Relaxed structures from a DFT study of these cases:
- an O vacancy with 2 N in place of 2 O beside it near the interface of amorphous HfO2 on amorphous In2O3
- an O vacancy near the interface of amorphous HfO2 on amorphous In2O3

They can include metastable forms and reference structures, such as a clean host or a free molecule. Learned potentials proposed many of the starting structures, and made any amorphous part.

A periodic cell (Hf40In52N2O155, charge -1, net moment 1 μB), relaxed in r2SCAN:
249
Lattice="11 0 0 0 11 0 0 0 26.2338" pbc="T T T"
O 9.543 7.163 0.234
Hf 7.727 8.134 0.205
Hf 5.716 5.432 0.348
O 5.803 9.433 0.28
O 1.046 0.879 0.538
O 10.987 4.627 0.456
In 1.865 5.692 0.508
O 4 6.397 0.461
In 9.822 0.242 0.642
O 7.712 0.896 0.747
O 2.718 3.695 0.994
O 2.749 9.735 1.044
In 4.166 8.267 1.316
In 5.71 0.328 1.403
In 0.753 2.938 1.404
O 3.771 1.289 1.592
O 6.657 7.063 1.594
O 8.686 9.379 1.608
In 10.79 8.32 1.837
O 9.89 2.019 1.872
O 1.644 7.287 1.998
In 7.906 2.886 2.062
O 5.601 4.586 2.132
In 2.103 0.182 2.414
O 6.088 2.014 2.63
In 4.18 3.084 2.701
O 1.028 4.819 2.905
O 0.214 10.182 3.015
O 8.223 4.708 3.136
O 5.663 10.185 3.236
O 1.363 1.99 3.272
O 4.317 7.495 3.311
In 7.548 9.227 3.302
In 6.438 5.993 3.463
In 10.147 5.367 3.595
O 10.057 7.483 3.676
In 2.382 6.453 3.766
In 10.286 1.464 3.903
O 8.253 1.996 4.073
O 3.505 4.549 4.169
O 2.719 10.565 4.422
In 6.354 0.96 4.544
O 7.175 7.632 4.467
O 4.339 2.036 4.626
O 10.422 3.458 4.742
In 1.569 3.649 4.653
In 4.277 9.058 4.776
O 7.95 10.448 4.915
In 0.832 9.617 5
O 2.269 8.058 5.239
In 8.275 3.656 5.428
O 6.381 5.071 5.408
O 1.277 5.623 5.58
In 8.96 7.569 5.607
O 10.753 0.484 5.653
O 9.243 5.545 5.675
In 4.786 3.741 5.813
In 3.211 0.897 6.06
O 5.144 10.735 6.108
O 6.677 2.459 6.15
O 1.851 2.601 6.417
O 10.408 8.893 6.447
O 4.634 7.931 6.566
In 9.038 10.581 6.639
In 10.76 4.955 7.015
In 2.612 6.744 6.991
In 5.996 6.357 7.133
O 7.575 7.914 7.168
O 4.161 5.207 7.256
O 9.647 3.117 7.414
In 0.354 1.618 7.504
O 4.216 2.339 7.466
O 1.925 10.914 7.475
In 6.037 1.359 7.767
In 5.777 9.345 7.784
O 7.457 10.789 8.04
O 1.545 5.034 8.163
O 10.123 6.487 8.323
O 10.186 0.103 8.362
In 2.974 3.641 8.527
In 0.39 9.225 8.498
O 7.265 5.182 8.557
O 1.783 7.674 8.672
O 4.783 10.934 8.938
In 8.274 7.153 9.02
O 5.835 7.695 9.081
O 1.533 2.18 9.342
In 8.696 3.464 9.321
In 2.744 0.386 9.44
O 6.635 2.44 9.479
O 9.572 8.854 9.667
In 0.671 6.04 9.778
O 10.437 4.33 10.016
In 8.753 10.808 9.984
In 6.002 4.505 10.118
O 3.99 4.251 10.224
O 1.405 10.037 10.194
O 9.343 1.778 10.639
In 5.693 0.897 10.713
O 6.833 10.143 10.838
In 0.401 2.872 11.114
O 7.817 7.251 11.066
In 5.735 8.057 11.134
O 3.717 1.096 11.211
O 7.788 4.214 11.251
O 0.454 7.282 11.473
In 2.085 8.662 11.546
O 1.627 4.879 11.565
O 5.703 5.888 11.695
In 9.569 8.141 11.743
In 3.609 5.571 11.974
N 3.813 7.767 12.237
O 9.152 10.143 12.187
O 6.659 1.417 12.471
In 8.379 2.63 12.45
In 7.584 5.754 12.73
O 1.21 1.817 12.778
In 3.247 2.211 12.874
O 10.248 3.631 12.891
In 0.179 5.53 13.048
O 6.218 8.771 13.125
O 1.119 9.662 13.091
In 7.241 10.525 13.081
O 4.315 3.913 13.221
O 9.395 6.638 13.213
In 10.377 10.589 13.78
O 9.31 1.464 14
O 7.241 3.638 14.23
O 3.787 0.959 14.443
O 1.438 4.135 14.375
O 6.467 6.181 14.521
Hf 5.031 7.959 14.477
Hf 0.23 2.545 14.573
In 2.341 10.338 14.571
O 3.948 6.217 14.739
O 0.7 6.576 14.831
Hf 5.331 4.351 14.921
O 9.226 9.192 14.931
O 7.011 0.27 15.104
O 0.607 0.46 15.178
Hf 8.018 2.201 15.604
Hf 2.271 5.521 15.642
N 4.013 9.471 15.623
O 9.768 3.437 15.705
O 9.094 6.099 15.948
Hf 10.494 7.834 15.905
O 6.475 8.411 15.859
O 1.266 8.831 15.854
O 3.556 3.877 16.018
Hf 4.994 0.566 16.063
O 5.927 2.525 16.217
Hf 7.271 6.715 16.478
O 9.145 0.796 16.617
O 0.995 2.252 16.573
Hf 8.152 10.011 16.589
O 5.773 5.275 16.789
O 1.339 4.686 17.226
Hf 2.744 8.827 17.176
O 10.279 9.675 17.249
Hf 9.528 4.642 17.303
O 2.545 6.875 17.363
O 8.436 8.121 17.449
O 6.216 10.585 17.409
Hf 0.136 0.609 17.465
O 3.636 1.005 17.467
O 8.085 3.179 17.488
Hf 2.58 2.967 17.598
O 10.882 6.994 17.773
Hf 6.303 3.893 18.075
O 1.624 10.263 18.126
O 7.757 5.558 18.292
O 4.449 3.249 18.566
Hf 1.361 5.872 18.915
O 8.284 10.224 18.879
O 1.529 1.622 18.99
O 10.574 4.473 18.966
Hf 10.009 8.533 18.955
O 10.099 1.496 19.058
O 3.672 9.112 19.099
Hf 6.327 9.784 19.217
O 6.024 7.821 19.255
Hf 2.959 0.211 19.462
O 2.1 3.913 19.525
O 3.311 6.009 19.693
O 5.003 0.115 19.88
O 6.116 4.477 20.083
O 9.044 7.209 20.05
Hf 0.227 2.954 20.154
Hf 7.194 6.385 20.212
O 0.63 7.55 20.226
O 10.465 9.957 20.338
Hf 8.929 0.557 20.43
Hf 4.062 7.583 20.447
Hf 4.024 3.79 20.471
O 7.221 1.823 20.622
O 3.549 1.822 20.922
O 7.061 10.252 21.128
O 1.97 10.694 21.212
O 0.219 4.849 21.333
O 8.435 5.114 21.324
O 9.578 2.454 21.357
O 5.508 6.687 21.447
Hf 5.629 0.894 21.641
Hf 0.876 9.046 21.667
Hf 9.948 6.435 21.84
Hf 7.461 3.492 21.871
O 2.819 8.054 21.934
O 1.069 2.459 22.026
O 3.157 4.697 22.032
O 7.774 7.593 22.066
O 5.382 2.901 22.192
O 9.266 0.125 22.396
O 10.045 8.476 22.572
O 4.258 10.912 22.719
Hf 2.484 1.087 22.814
Hf 8.036 9.533 22.876
Hf 1.315 4.417 23.039
O 0.771 6.554 23.06
O 6.454 4.825 23.195
Hf 10.229 1.779 23.3
Hf 6.421 6.841 23.372
O 6.762 0.381 23.556
O 8.224 2.82 23.561
Hf 4.439 4.397 23.625
O 6.153 8.87 23.671
O 0.813 0.59 23.831
O 2.989 2.827 23.844
O 1.18 9.057 23.757
O 9.367 6.227 23.882
O 4.504 6.457 23.859
Hf 2.607 7.317 23.944
O 10.785 3.61 24.088
O 2.477 5.247 24.543
Hf 10.489 7.891 24.64
Hf 5.013 10.316 24.554
O 3.15 0.456 24.842
O 8.609 8.998 24.764
O 3.505 8.919 24.894
O 9.339 1.12 25.034
Hf 7.418 1.779 25.124
In 9.419 4.744 25.359
O 6.924 6.565 25.353
O 5.008 3.875 25.501
Hf 1.753 10.141 25.485
O 5.473 1.123 25.616
O 1.268 7.363 25.559
In 3.546 2.254 25.889
O 7.784 3.677 26.223
O 10.883 9.513 26.199

A periodic cell (Hf40In52N2O155, charge -2), relaxed in r2SCAN:
249
Lattice="11 0 0 0 11 0 0 0 26.2338" pbc="T T T"
Hf 7.712 8.169 0.219
O 5.826 9.502 0.22
Hf 5.565 5.549 0.334
O 9.511 7.181 0.253
O 10.997 4.6 0.389
O 1.058 0.872 0.529
O 3.875 6.519 0.48
In 9.833 0.264 0.627
In 1.79 5.748 0.65
O 7.729 0.871 0.704
O 2.712 3.732 0.972
O 2.796 9.731 1.069
In 5.722 0.385 1.374
In 0.756 2.946 1.405
In 4.305 8.339 1.443
O 3.768 1.321 1.569
O 6.471 7.218 1.6
O 8.674 9.379 1.635
O 9.883 2.033 1.856
In 10.729 8.386 1.918
In 7.922 2.962 2.045
O 5.55 4.665 2.094
O 1.546 7.346 2.089
In 2.119 0.195 2.432
O 6.097 2.077 2.577
In 4.171 3.121 2.689
O 1.012 4.843 2.868
O 8.232 4.854 2.933
O 0.192 10.247 3.047
O 5.623 10.187 3.163
O 1.36 2.008 3.263
In 7.513 9.258 3.33
O 4.271 7.507 3.397
In 6.45 6.005 3.46
In 10.124 5.385 3.602
O 10.008 7.503 3.719
In 2.345 6.502 3.83
In 10.255 1.47 3.891
O 8.228 2.101 4.059
O 3.483 4.558 4.173
O 2.711 10.585 4.426
In 6.343 1.01 4.525
O 7.138 7.653 4.484
O 4.358 2.045 4.604
O 10.409 3.475 4.702
In 1.548 3.668 4.652
In 4.251 9.07 4.851
O 7.935 10.535 4.891
In 0.822 9.676 5.06
O 2.239 8.1 5.319
O 6.404 5.051 5.399
In 8.305 3.624 5.557
O 1.259 5.638 5.588
In 8.935 7.572 5.63
O 10.705 0.522 5.666
O 9.23 5.542 5.684
In 4.783 3.749 5.81
In 3.211 0.918 6.059
O 5.133 10.722 6.103
O 6.673 2.436 6.185
O 1.836 2.611 6.412
O 10.37 8.916 6.47
O 4.615 7.916 6.629
In 8.996 10.597 6.656
In 2.616 6.763 7.043
In 10.753 5.003 7.056
In 5.999 6.335 7.152
O 7.556 7.903 7.187
O 4.159 5.199 7.263
O 9.628 3.143 7.408
O 1.905 10.916 7.447
In 0.345 1.615 7.514
O 4.206 2.338 7.459
In 6.015 1.342 7.795
In 5.765 9.321 7.834
O 7.435 10.77 8.087
O 1.55 5.059 8.179
O 10.156 0.11 8.375
O 10.111 6.524 8.37
In 2.971 3.642 8.533
In 0.326 9.195 8.515
O 7.26 5.16 8.586
O 1.773 7.689 8.728
O 4.761 10.916 8.944
In 8.231 7.159 9.07
O 5.875 7.67 9.135
O 1.533 2.179 9.348
In 8.68 3.463 9.335
In 2.713 0.359 9.424
O 6.61 2.411 9.518
O 9.534 8.854 9.709
In 0.681 6.04 9.822
O 10.445 4.321 9.991
In 8.733 10.803 10.018
O 3.968 4.234 10.243
In 5.979 4.478 10.154
O 1.326 10.063 10.192
O 9.344 1.774 10.645
In 5.67 0.859 10.745
O 6.785 10.08 10.895
In 0.4 2.882 11.121
O 7.813 7.266 11.136
O 3.683 0.976 11.229
In 5.694 8.047 11.204
O 7.792 4.201 11.262
O 0.453 7.284 11.514
In 2.071 8.692 11.512
O 1.63 4.874 11.597
O 5.708 5.878 11.718
In 9.578 8.139 11.791
In 3.627 5.556 12.056
N 3.765 7.782 12.21
O 9.133 10.129 12.239
In 8.388 2.601 12.447
O 6.689 1.355 12.483
In 7.608 5.756 12.722
O 1.194 1.802 12.786
In 3.231 2.188 12.822
O 10.258 3.64 12.9
O 4.482 3.732 13.099
In 0.207 5.545 13.1
O 1.123 9.688 13.106
In 7.194 10.438 13.097
O 9.413 6.624 13.264
O 6.131 8.709 13.28
In 10.395 10.601 13.816
O 9.347 1.447 13.993
O 7.298 3.587 14.203
O 4.025 5.96 14.299
O 3.777 1.028 14.446
O 1.462 4.149 14.379
In 2.379 10.392 14.531
Hf 0.254 2.576 14.569
O 6.553 6.15 14.563
Hf 4.965 7.856 14.649
Hf 5.392 4.272 14.822
O 0.788 6.594 14.891
O 9.321 9.169 14.983
O 7.057 0.22 15.109
O 0.66 0.511 15.232
Hf 8.02 2.119 15.57
Hf 2.441 5.561 15.58
N 4.08 9.623 15.588
O 9.722 3.392 15.671
O 1.347 8.875 15.89
Hf 4.998 0.589 16.046
O 3.615 3.841 15.954
Hf 10.593 7.845 15.999
O 6.446 8.338 16.003
O 9.245 6.054 16.057
O 5.946 2.514 16.168
Hf 7.344 6.666 16.474
O 3.509 7.097 16.492
O 9.196 0.774 16.605
O 0.976 2.425 16.614
Hf 8.215 9.997 16.62
O 5.824 5.227 16.735
Hf 2.92 8.849 17.092
Hf 9.448 4.491 17.292
O 10.339 9.718 17.301
Hf 0.237 0.615 17.434
O 1.758 5.017 17.392
O 8.61 8.074 17.392
O 6.264 10.627 17.408
O 3.667 1.024 17.467
O 8.042 3.054 17.507
Hf 2.608 3.104 17.593
O 0.223 7.181 17.917
Hf 6.292 3.868 18.041
O 1.68 10.261 18.167
O 7.763 5.492 18.289
O 4.462 3.243 18.581
O 10.659 4.333 18.809
O 8.295 10.172 18.88
O 10.155 1.445 19.038
O 1.587 1.661 18.953
Hf 10.061 8.583 19
O 3.846 9.194 19.059
O 6.076 7.812 19.24
Hf 6.294 9.795 19.19
Hf 1.17 5.823 19.26
Hf 3.011 0.237 19.414
O 3.076 6.39 19.483
O 2.178 3.914 19.617
O 5.055 0.192 19.88
O 9.037 7.205 19.992
Hf 0.291 2.879 20.117
O 6.135 4.459 20.084
Hf 7.183 6.379 20.206
Hf 8.937 0.556 20.404
O 10.461 10 20.396
Hf 4.085 3.659 20.519
O 0.5 7.582 20.454
Hf 4.058 7.67 20.459
O 7.247 1.826 20.621
O 3.556 1.788 20.952
O 0.318 4.972 21.132
O 7.068 10.239 21.115
O 2 10.711 21.19
O 9.622 2.466 21.302
O 8.489 5.126 21.312
O 5.492 6.704 21.436
Hf 5.688 0.863 21.673
Hf 7.483 3.511 21.834
Hf 9.918 6.544 21.846
Hf 0.872 9.133 21.757
O 3.229 4.769 21.945
O 1.1 2.5 21.997
O 7.804 7.588 22.044
O 2.806 8.085 21.96
O 5.408 2.883 22.192
O 9.237 0.17 22.386
O 10.018 8.544 22.644
O 4.27 10.911 22.716
Hf 2.506 1.09 22.806
Hf 8.035 9.563 22.884
Hf 1.339 4.477 22.967
O 0.727 6.532 23.08
O 6.466 4.841 23.155
Hf 10.241 1.807 23.261
Hf 6.457 6.846 23.381
O 6.782 0.355 23.55
O 8.228 2.799 23.505
Hf 4.445 4.432 23.604
O 6.145 8.87 23.631
O 0.805 0.577 23.743
O 3.017 2.848 23.796
O 1.177 9.043 23.82
O 9.305 6.287 23.895
O 4.541 6.482 23.907
O 10.767 3.695 23.957
Hf 2.609 7.322 23.986
O 2.507 5.248 24.451
Hf 5.021 10.318 24.561
Hf 10.468 7.91 24.697
O 3.139 0.476 24.838
O 8.573 9.037 24.794
O 3.51 8.942 24.883
O 9.392 1.166 25.014
Hf 7.449 1.796 25.117
In 9.419 4.759 25.323
O 6.901 6.581 25.385
O 4.99 3.946 25.492
Hf 1.788 10.139 25.544
O 5.478 1.18 25.57
O 1.253 7.324 25.575
In 3.555 2.293 25.869
O 7.843 3.623 26.162
O 10.888 9.517 26.215

A periodic cell (Hf40In52N2O155, charge -2), relaxed in r2SCAN:
249
Lattice="11 0 0 0 11 0 0 0 26.2338" pbc="T T T"
O 9.531 7.149 0.22
Hf 7.726 8.14 0.2
O 5.819 9.46 0.239
Hf 5.649 5.474 0.34
O 10.998 4.62 0.436
O 1.055 0.868 0.533
In 1.848 5.71 0.539
O 3.952 6.449 0.462
In 9.837 0.242 0.644
O 7.723 0.873 0.737
O 2.72 3.702 0.988
O 2.775 9.717 1.045
In 5.718 0.346 1.389
In 0.757 2.942 1.413
In 4.251 8.295 1.372
O 3.772 1.291 1.584
O 6.56 7.14 1.585
O 8.686 9.358 1.607
O 9.888 2.023 1.865
In 10.77 8.329 1.854
O 1.598 7.285 2.022
In 7.913 2.92 2.055
O 5.585 4.612 2.112
In 2.109 0.175 2.412
O 6.094 2.035 2.605
In 4.18 3.092 2.696
O 1.024 4.808 2.896
O 8.239 4.79 2.998
O 0.201 10.197 3.003
O 5.643 10.177 3.198
O 1.359 1.984 3.269
O 4.299 7.489 3.343
In 7.536 9.242 3.305
In 6.458 5.993 3.452
In 10.141 5.367 3.591
O 10.057 7.488 3.692
In 2.369 6.462 3.782
In 10.268 1.471 3.901
O 8.24 2.064 4.071
O 3.503 4.545 4.168
O 2.708 10.567 4.418
In 6.349 0.981 4.535
O 7.169 7.638 4.464
O 4.348 2.03 4.617
O 10.422 3.463 4.74
In 1.569 3.645 4.65
In 4.26 9.057 4.797
O 7.95 10.499 4.887
In 0.816 9.623 4.998
O 2.254 8.068 5.259
O 6.4 5.051 5.393
In 8.294 3.634 5.516
O 1.284 5.622 5.58
In 8.958 7.569 5.607
O 10.736 0.492 5.651
O 9.236 5.542 5.665
In 4.787 3.737 5.811
In 3.208 0.892 6.06
O 5.134 10.718 6.103
O 6.671 2.444 6.17
O 1.85 2.597 6.413
O 10.397 8.9 6.455
O 4.623 7.915 6.581
In 9.021 10.58 6.639
In 10.767 4.971 7.009
In 2.621 6.75 7.005
In 6.003 6.346 7.121
O 7.565 7.913 7.163
O 4.168 5.196 7.261
O 9.635 3.134 7.414
In 0.35 1.618 7.502
O 4.209 2.329 7.468
O 1.914 10.912 7.481
In 6.029 1.351 7.786
In 5.763 9.338 7.792
O 7.449 10.779 8.052
O 1.546 5.036 8.167
O 10.12 6.489 8.324
O 10.175 0.114 8.365
In 2.976 3.639 8.53
In 0.393 9.235 8.494
O 7.273 5.18 8.56
O 1.786 7.676 8.694
In 8.269 7.162 9.019
O 4.773 10.928 8.953
O 5.844 7.69 9.093
O 1.526 2.185 9.348
In 8.694 3.475 9.332
In 2.736 0.39 9.445
O 6.628 2.444 9.495
O 9.573 8.858 9.67
In 0.669 6.045 9.779
O 10.431 4.342 10.04
In 8.746 10.815 9.982
In 5.997 4.514 10.116
O 3.985 4.252 10.233
O 1.394 10.043 10.205
In 5.682 0.906 10.726
O 9.341 1.787 10.654
O 6.822 10.149 10.855
In 0.394 2.866 11.118
O 7.822 7.26 11.073
In 5.732 8.07 11.138
O 3.704 1.09 11.231
O 7.778 4.223 11.27
O 0.462 7.277 11.486
In 2.088 8.665 11.542
O 1.629 4.871 11.58
O 5.698 5.9 11.695
In 9.579 8.148 11.739
In 3.607 5.576 11.973
O 9.149 10.148 12.19
N 3.813 7.778 12.261
O 6.653 1.421 12.488
In 8.373 2.635 12.461
In 7.585 5.782 12.722
O 1.198 1.808 12.792
In 3.236 2.221 12.88
O 10.245 3.632 12.909
In 0.177 5.53 13.044
O 6.237 8.756 13.137
O 1.113 9.653 13.099
In 7.236 10.524 13.078
O 4.316 3.916 13.23
O 9.4 6.652 13.224
In 10.376 10.59 13.779
O 9.307 1.465 14.013
O 7.238 3.624 14.255
O 1.444 4.124 14.383
O 3.781 0.965 14.454
O 6.466 6.173 14.522
Hf 5.022 7.955 14.471
Hf 0.227 2.542 14.579
In 2.341 10.337 14.567
O 3.949 6.215 14.755
O 0.7 6.562 14.839
Hf 5.336 4.344 14.924
O 9.226 9.188 14.936
O 7.01 0.265 15.111
O 0.602 0.45 15.188
Hf 8.018 2.194 15.616
Hf 2.273 5.51 15.645
N 4.011 9.469 15.623
O 9.769 3.432 15.722
O 9.085 6.097 15.949
Hf 10.493 7.823 15.899
O 6.468 8.405 15.862
O 1.267 8.82 15.854
O 3.562 3.867 16.024
Hf 4.994 0.559 16.064
O 5.928 2.515 16.236
Hf 7.263 6.712 16.479
O 9.146 0.785 16.625
O 1 2.244 16.577
Hf 8.151 10.002 16.588
O 5.771 5.269 16.795
O 1.35 4.677 17.233
Hf 2.744 8.82 17.175
O 10.281 9.661 17.249
Hf 9.522 4.645 17.31
O 2.54 6.871 17.369
O 6.214 10.575 17.411
Hf 0.139 0.598 17.461
O 3.639 0.994 17.474
O 8.086 3.172 17.502
O 8.427 8.116 17.457
Hf 2.584 2.959 17.601
O 10.873 6.975 17.77
Hf 6.302 3.885 18.077
O 1.625 10.254 18.126
O 7.755 5.553 18.296
O 4.452 3.239 18.571
Hf 1.362 5.862 18.92
O 8.285 10.218 18.877
O 1.532 1.613 18.991
O 10.577 4.463 18.963
Hf 10.011 8.523 18.953
O 10.104 1.487 19.054
O 3.672 9.101 19.101
Hf 6.329 9.773 19.214
O 6.022 7.81 19.258
Hf 2.962 0.201 19.462
O 2.104 3.904 19.528
O 3.313 6.002 19.692
O 5.006 0.102 19.881
O 9.046 7.199 20.05
O 6.117 4.47 20.086
Hf 0.232 2.944 20.151
Hf 7.194 6.378 20.218
O 0.635 7.547 20.22
O 10.466 9.948 20.335
Hf 8.933 0.55 20.424
Hf 4.027 3.776 20.475
Hf 4.063 7.573 20.451
O 7.222 1.813 20.612
O 3.549 1.812 20.917
O 7.064 10.241 21.121
O 1.97 10.684 21.211
O 9.583 2.447 21.346
O 0.229 4.851 21.324
O 8.44 5.104 21.322
O 5.508 6.679 21.456
Hf 5.635 0.88 21.643
Hf 0.879 9.038 21.669
Hf 9.948 6.428 21.841
Hf 7.461 3.481 21.862
O 2.818 8.038 21.937
O 1.074 2.457 22.022
O 3.162 4.695 22.029
O 7.775 7.585 22.06
O 5.382 2.889 22.186
O 9.267 0.118 22.388
O 10.045 8.472 22.568
O 4.256 10.907 22.711
Hf 2.484 1.078 22.816
Hf 8.032 9.53 22.871
Hf 1.315 4.415 23.039
O 0.764 6.548 23.064
O 6.458 4.812 23.189
Hf 10.23 1.774 23.295
Hf 6.438 6.827 23.38
O 6.762 0.359 23.543
O 8.22 2.786 23.537
Hf 4.441 4.391 23.623
O 6.15 8.854 23.659
O 0.813 0.585 23.821
O 2.99 2.821 23.841
O 1.181 9.051 23.756
O 9.351 6.229 23.873
O 4.52 6.446 23.881
Hf 2.613 7.309 23.953
O 10.771 3.615 24.07
O 2.479 5.243 24.535
Hf 10.489 7.891 24.639
Hf 5.018 10.311 24.551
O 3.151 0.448 24.841
O 8.602 8.995 24.758
O 3.51 8.92 24.87
O 9.353 1.107 25.025
Hf 7.432 1.772 25.127
In 9.417 4.758 25.367
O 6.929 6.548 25.366
O 4.994 3.893 25.504
Hf 1.769 10.12 25.499
O 5.477 1.14 25.595
O 1.268 7.364 25.556
In 3.541 2.252 25.888
O 7.813 3.634 26.19
O 10.883 9.505 26.191

A periodic cell (Hf40In52N2O155, charge +3, net moment 1 μB), relaxed in r2SCAN:
249
Lattice="11 0 0 0 11 0 0 0 26.2338" pbc="T T T"
O 10.857 9.534 0.103
Hf 5.274 5.495 0.229
O 5.806 9.534 0.262
O 9.514 7.26 0.411
Hf 7.746 8.239 0.393
O 10.925 4.579 0.463
In 9.788 0.291 0.566
O 1.059 0.85 0.567
O 7.71 0.864 0.638
O 3.702 6.594 0.618
In 1.642 5.806 0.894
O 2.718 3.755 0.953
O 2.833 9.708 1.23
In 5.706 0.401 1.351
In 0.781 2.906 1.377
In 4.393 8.366 1.549
O 3.749 1.336 1.561
O 9.9 2.008 1.835
O 8.656 9.483 1.797
In 7.94 2.934 1.983
O 5.486 4.752 2.044
O 6.486 7.575 1.951
In 10.643 8.509 2.067
O 1.414 7.462 2.272
In 2.13 0.222 2.498
O 6.09 2.112 2.542
In 4.151 3.147 2.661
O 8.227 4.811 2.928
O 1.065 4.909 2.901
O 5.562 10.226 3.208
O 0.203 10.327 3.242
O 1.395 2.049 3.312
In 6.505 5.973 3.427
In 7.361 9.113 3.4
In 10.117 5.34 3.539
O 4.165 7.521 3.499
O 9.886 7.417 3.733
In 10.26 1.418 3.853
In 2.276 6.607 3.94
O 8.244 2.073 4.035
O 3.494 4.521 4.222
O 2.734 10.582 4.449
In 6.372 1.012 4.45
O 4.352 2.021 4.572
O 10.413 3.474 4.608
In 1.546 3.7 4.698
O 7.092 7.538 4.679
In 4.251 9.086 4.87
O 7.871 10.481 4.879
In 0.89 9.83 5.281
O 6.498 4.978 5.357
In 8.365 3.585 5.557
In 9.017 7.49 5.64
O 2.245 8.189 5.58
O 10.613 0.604 5.728
O 1.383 5.675 5.652
In 4.834 3.744 5.774
O 9.37 5.479 5.887
In 3.311 0.885 6.017
O 6.653 2.405 6.136
O 5.145 10.694 6.106
O 10.343 8.955 6.466
O 4.691 7.885 6.596
In 8.906 10.616 6.623
O 1.428 3.108 6.759
In 6.173 6.369 6.989
In 2.864 6.684 7.029
In 10.912 4.877 7.2
O 7.732 7.923 7.217
O 1.865 0.054 7.277
O 4.077 2.362 7.347
O 4.355 5.16 7.316
O 9.495 3.053 7.405
In 0.212 1.589 7.574
In 5.925 1.35 7.722
In 5.787 9.337 7.802
O 7.362 10.803 8.056
O 1.713 5.395 8.288
O 10.045 0.025 8.405
In 2.808 3.598 8.499
O 10.368 6.842 8.494
O 7.296 5.169 8.561
In 10.877 8.99 8.566
O 4.653 10.923 8.837
O 5.958 7.64 8.973
In 8.196 7.126 9.123
In 8.572 3.44 9.317
In 2.585 0.203 9.356
O 1.445 2.053 9.391
O 6.502 2.403 9.426
O 10.493 4.271 9.654
O 2.851 7.238 9.659
O 9.269 8.861 9.898
O 1.278 9.696 9.9
In 5.803 4.482 9.971
In 0.687 6.023 9.996
In 8.58 10.836 10.052
O 3.867 3.85 10.267
O 9.253 1.782 10.619
N 3.41 7.941 10.635
In 5.527 0.858 10.655
O 6.673 10.09 10.8
In 5.609 8.066 10.982
In 0.331 2.861 11.092
O 7.587 7.189 11.149
O 3.547 0.679 11.217
O 7.574 4.151 11.195
O 5.334 5.932 11.458
O 1.483 4.851 11.575
O 0.224 7.31 11.609
In 1.797 8.72 11.724
In 9.277 8.089 11.978
In 3.471 5.272 12.111
O 6.55 1.332 12.393
In 8.277 2.571 12.444
O 8.94 10.108 12.362
O 10.17 3.602 12.732
In 7.24 5.641 12.679
O 1.216 1.887 12.807
In 3.278 2.007 12.769
O 5.511 8.827 12.986
In 10.931 5.499 13.107
In 6.91 10.396 13.079
O 4.35 3.694 13.184
O 9.059 6.446 13.217
O 1.154 9.757 13.29
O 3.212 6.702 13.719
In 10.306 10.616 13.882
O 9.405 1.51 13.989
O 7.293 3.505 14.162
O 5.879 5.931 14.251
O 3.921 0.935 14.404
O 1.326 4.311 14.403
Hf 0.271 2.631 14.6
Hf 4.871 7.78 14.648
O 0.376 6.657 14.72
In 2.422 10.452 14.782
Hf 5.386 4.057 14.937
O 9.387 9.135 15.026
O 7.116 0.184 15.062
O 0.667 0.454 15.269
Hf 2.192 5.929 15.475
Hf 8.107 2.154 15.603
O 6.594 8.232 15.632
O 9.743 3.488 15.674
N 4.028 9.521 15.698
O 3.562 4.091 15.866
Hf 5.094 0.46 16.059
O 8.954 6.111 16.105
Hf 10.402 7.708 16.141
O 6.014 2.414 16.196
O 3.931 6.902 16.3
O 1.476 7.847 16.404
O 9.291 0.755 16.567
O 1.073 2.417 16.554
Hf 8.268 10.032 16.605
O 6.045 5.059 16.69
Hf 7.17 6.83 16.88
O 1.686 5.162 17.314
Hf 3.095 8.478 17.295
Hf 0.344 0.577 17.434
O 3.791 1.12 17.37
Hf 9.415 4.605 17.357
O 8.62 8.178 17.413
O 10.506 9.645 17.36
O 6.32 10.434 17.377
O 8.123 3.021 17.531
Hf 2.621 3.318 17.477
O 1.957 10.25 17.823
Hf 6.392 3.817 18.142
O 10.686 6.843 18.095
O 4.458 3.307 18.529
O 7.804 5.381 18.488
O 6.394 7.616 18.635
O 10.702 4.231 18.784
O 1.665 1.629 18.926
O 4.174 9.264 18.913
O 8.318 10.2 18.878
O 10.22 1.402 19.011
O 2.676 7.11 19.145
Hf 9.976 8.621 19.108
Hf 3.19 0.26 19.167
Hf 6.297 9.618 19.211
Hf 1.038 5.882 19.265
O 2.213 4.035 19.541
O 5.196 0.263 19.769
Hf 0.347 2.841 20.049
O 5.992 4.545 20.147
O 8.75 7.465 20.104
Hf 8.922 0.578 20.345
Hf 6.974 6.501 20.312
Hf 4.052 3.615 20.477
O 10.482 10.1 20.452
O 7.239 1.897 20.577
O 0.292 7.636 20.573
Hf 3.501 8.172 20.59
O 2.392 10.028 20.778
O 3.541 1.691 20.913
O 5.316 7.567 20.951
O 0.297 5.068 21.127
O 7.038 10.19 21.11
O 9.668 2.461 21.249
O 8.462 5.179 21.233
Hf 5.709 0.844 21.609
Hf 7.434 3.583 21.77
O 3.244 4.817 21.863
Hf 9.784 6.623 21.86
Hf 0.762 9.321 21.938
O 1.171 2.609 21.957
O 5.387 2.868 22.198
O 7.688 7.539 22.179
O 2.474 7.863 22.265
O 9.088 0.209 22.352
Hf 2.584 1.161 22.735
O 4.263 10.904 22.7
O 0.762 0.291 22.847
O 6.322 5.087 22.83
O 9.914 8.577 22.751
Hf 1.246 4.544 22.916
Hf 7.957 9.568 22.906
Hf 10.234 1.76 23.105
O 0.356 6.417 23.361
O 6.75 0.305 23.544
O 8.168 2.866 23.458
Hf 4.407 4.477 23.522
O 6.107 8.803 23.73
O 3.024 2.821 23.786
Hf 6.692 6.819 23.768
O 10.784 3.59 23.953
O 8.92 6.262 24.027
O 1.071 9.02 24.039
O 4.684 6.419 24.244
Hf 2.59 7.301 24.212
O 2.526 5.25 24.331
Hf 4.992 10.276 24.546
O 2.899 0.443 24.778
Hf 10.393 7.854 24.797
O 9.417 1.124 24.897
O 8.472 8.973 24.87
Hf 7.433 1.749 25.034
O 3.514 8.929 25.013
In 9.429 4.619 25.26
O 4.984 3.861 25.397
O 5.41 1.136 25.527
O 1.208 7.296 25.728
Hf 1.81 10.03 25.748
In 3.52 2.246 25.828
O 6.858 6.541 25.795
O 7.873 3.513 26.127
